Relaxed structures: Fm-3m CaF2(111) on Pnma YCuS2(001)

4 cells of CaF2(111) on 1 of YCuS2(001), with [10-1] along [010]; the film is strained by +2.4% and +0.8% in the plane and −1.5% along its normal. The learned potential PET-MAD placed the film on the substrate, for up to three pairs of terminations. DFT then relaxed up to 6 Å on each side of the interface, with the rest of the substrate held and the rest of the film rigid, and the same atoms of each slab alone.

The interface (24 Ca, 12 Cu, 48 F, 24 S and 12 Y atoms), relaxed in r2SCAN+rVV10:
120
Lattice="3.9301 0 0 0 13.3977 0 0 0 51.84" pbc="T T F"
Cu 2.939 6.168 6.621
S 2.943 3.986 6.918
S 0.977 7.311 7.011
Y 0.978 4.747 8.432
Y 2.943 8.264 8.694
Cu 0.983 0.521 9.76
S 0.977 9.412 10.054
S 2.948 12.848 10.134
S 0.981 2.71 10.203
S 2.945 6.092 10.151
Cu 0.977 7.266 10.945
Y 0.982 11.582 11.679
Y 2.946 1.8 11.767
Cu 2.948 6.092 12.491
S 2.948 10.664 13.21
S 0.983 0.514 13.263
S 2.948 3.965 13.342
S 0.983 7.213 13.289
Cu 2.948 12.78 14.067
Y 2.948 8.492 14.805
Y 0.983 4.905 14.862
Cu 0.983 0.618 15.6
S 0.983 9.433 16.325
S 2.948 6.185 16.378
S 2.948 12.884 16.404
S 0.983 2.734 16.457
Cu 0.983 7.317 17.182
Y 0.983 11.604 17.92
Y 2.948 1.793 17.976
Cu 2.948 6.081 18.714
S 2.948 10.664 19.439
S 0.983 0.514 19.493
S 0.983 7.213 19.518
S 2.948 3.965 19.571
Cu 2.948 12.79 20.282
Y 2.948 8.5 21.033
Y 0.983 4.887 21.101
Cu 0.984 0.548 21.829
S 0.983 9.412 22.581
S 2.948 12.77 22.61
S 0.983 2.69 22.724
S 2.948 6.154 22.665
Cu 0.983 7.212 23.02
Y 2.948 1.54 24.09
Y 0.983 11.472 24.35
S 0.983 0.569 25.742
S 2.948 10.637 25.845
Cu 2.948 12.856 26.247
F 2.951 6.14 28.232
F 0.986 2.886 28.252
F 2.951 12.957 28.298
F 0.986 9.461 28.383
Ca 0.986 0.671 29.046
Ca 2.951 3.981 29.05
Ca 0.986 7.273 29.035
Ca 2.951 10.565 28.959
F 0.986 11.804 29.723
F 2.951 1.746 29.785
F 0.986 5.063 29.81
F 2.951 8.339 29.798
F 0.986 0.628 31.329
F 2.951 3.962 31.347
F 2.951 10.647 31.284
F 0.986 7.302 31.352
Ca 2.951 1.727 32.107
Ca 0.986 5.081 32.11
Ca 2.951 8.423 32.09
Ca 0.986 11.764 32.054
F 0.986 9.549 32.839
F 2.951 12.88 32.828
F 0.986 2.837 32.851
F 2.951 6.186 32.854
F 2.951 1.738 34.414
F 0.987 5.088 34.414
F 2.951 8.437 34.414
F 0.987 11.787 34.414
Ca 0.986 2.85 35.17
Ca 2.951 6.2 35.17
Ca 0.986 9.549 35.17
Ca 2.951 12.899 35.17
F 0.986 0.614 35.925
F 2.951 3.963 35.925
F 0.986 7.312 35.925
F 2.951 10.662 35.925
F 0.987 2.855 37.5
F 2.951 6.204 37.5
F 0.987 9.554 37.5
F 2.951 12.903 37.5
Ca 0.986 0.618 38.255
Ca 2.951 3.967 38.255
Ca 0.986 7.316 38.255
Ca 2.951 10.666 38.255
F 2.951 1.73 39.01
F 0.986 5.08 39.01
F 2.951 8.429 39.01
F 0.986 11.778 39.01
F 0.987 0.629 40.586
F 2.952 3.979 40.586
F 0.987 7.328 40.586
F 2.952 10.677 40.586
Ca 2.947 1.744 41.346
Ca 0.982 5.093 41.346
Ca 2.947 8.443 41.346
Ca 0.982 11.792 41.346
F 0.987 2.858 42.102
F 2.952 6.207 42.102
F 0.987 9.557 42.102
F 2.952 12.906 42.102
F 2.958 1.763 43.652
F 0.993 5.112 43.652
F 2.958 8.462 43.652
F 0.993 11.811 43.652
Ca 0.991 2.873 44.416
Ca 2.956 6.222 44.416
Ca 0.991 9.572 44.416
Ca 2.956 12.921 44.416
F 0.994 0.646 45.198
F 2.958 3.996 45.198
F 0.994 7.345 45.198
F 2.958 10.695 45.198

The strained slab of Fm-3m CaF2(111) alone (24 Ca and 48 F atoms), relaxed in r2SCAN+rVV10:
72
Lattice="3.9301 0 0 0 13.3977 0 0 0 30.24" pbc="T T F"
F 0.99 2.802 6.636
F 2.955 6.152 6.636
F 0.99 9.501 6.636
F 2.955 12.851 6.636
Ca 0.988 0.571 7.415
Ca 2.953 3.921 7.415
Ca 0.988 7.27 7.415
Ca 2.953 10.62 7.415
F 2.954 1.684 8.18
F 0.989 5.034 8.18
F 2.954 8.383 8.18
F 0.989 11.732 8.18
F 0.988 0.588 9.728
F 2.953 3.937 9.728
F 0.988 7.286 9.728
F 2.953 10.636 9.728
Ca 2.951 1.702 10.487
Ca 0.986 5.051 10.487
Ca 2.951 8.4 10.487
Ca 0.986 11.75 10.487
F 0.987 2.816 11.245
F 2.951 6.166 11.245
F 0.987 9.515 11.245
F 2.951 12.865 11.245
F 2.95 1.717 12.821
F 0.985 5.066 12.821
F 2.95 8.416 12.821
F 0.985 11.765 12.821
Ca 0.985 2.829 13.576
Ca 2.95 6.179 13.576
Ca 0.985 9.528 13.576
Ca 2.95 12.877 13.576
F 0.985 0.592 14.331
F 2.95 3.942 14.331
F 0.985 7.291 14.331
F 2.95 10.641 14.331
F 0.985 2.833 15.906
F 2.95 6.183 15.906
F 0.985 9.532 15.906
F 2.95 12.882 15.906
Ca 0.985 0.596 16.662
Ca 2.95 3.946 16.662
Ca 0.985 7.295 16.662
Ca 2.95 10.644 16.662
F 2.95 1.709 17.416
F 0.985 5.058 17.416
F 2.95 8.408 17.416
F 0.985 11.757 17.416
F 0.986 0.608 18.993
F 2.951 3.957 18.993
F 0.986 7.307 18.993
F 2.951 10.656 18.993
Ca 2.946 1.722 19.752
Ca 0.981 5.072 19.752
Ca 2.946 8.421 19.752
Ca 0.981 11.771 19.752
F 0.986 2.836 20.508
F 2.951 6.186 20.508
F 0.986 9.535 20.508
F 2.951 12.885 20.508
F 2.957 1.742 22.059
F 0.992 5.091 22.059
F 2.957 8.441 22.059
F 0.992 11.79 22.059
Ca 0.99 2.852 22.823
Ca 2.955 6.201 22.823
Ca 0.99 9.55 22.823
Ca 2.955 12.9 22.823
F 0.992 0.625 23.605
F 2.957 3.975 23.605
F 0.992 7.324 23.605
F 2.957 10.674 23.605
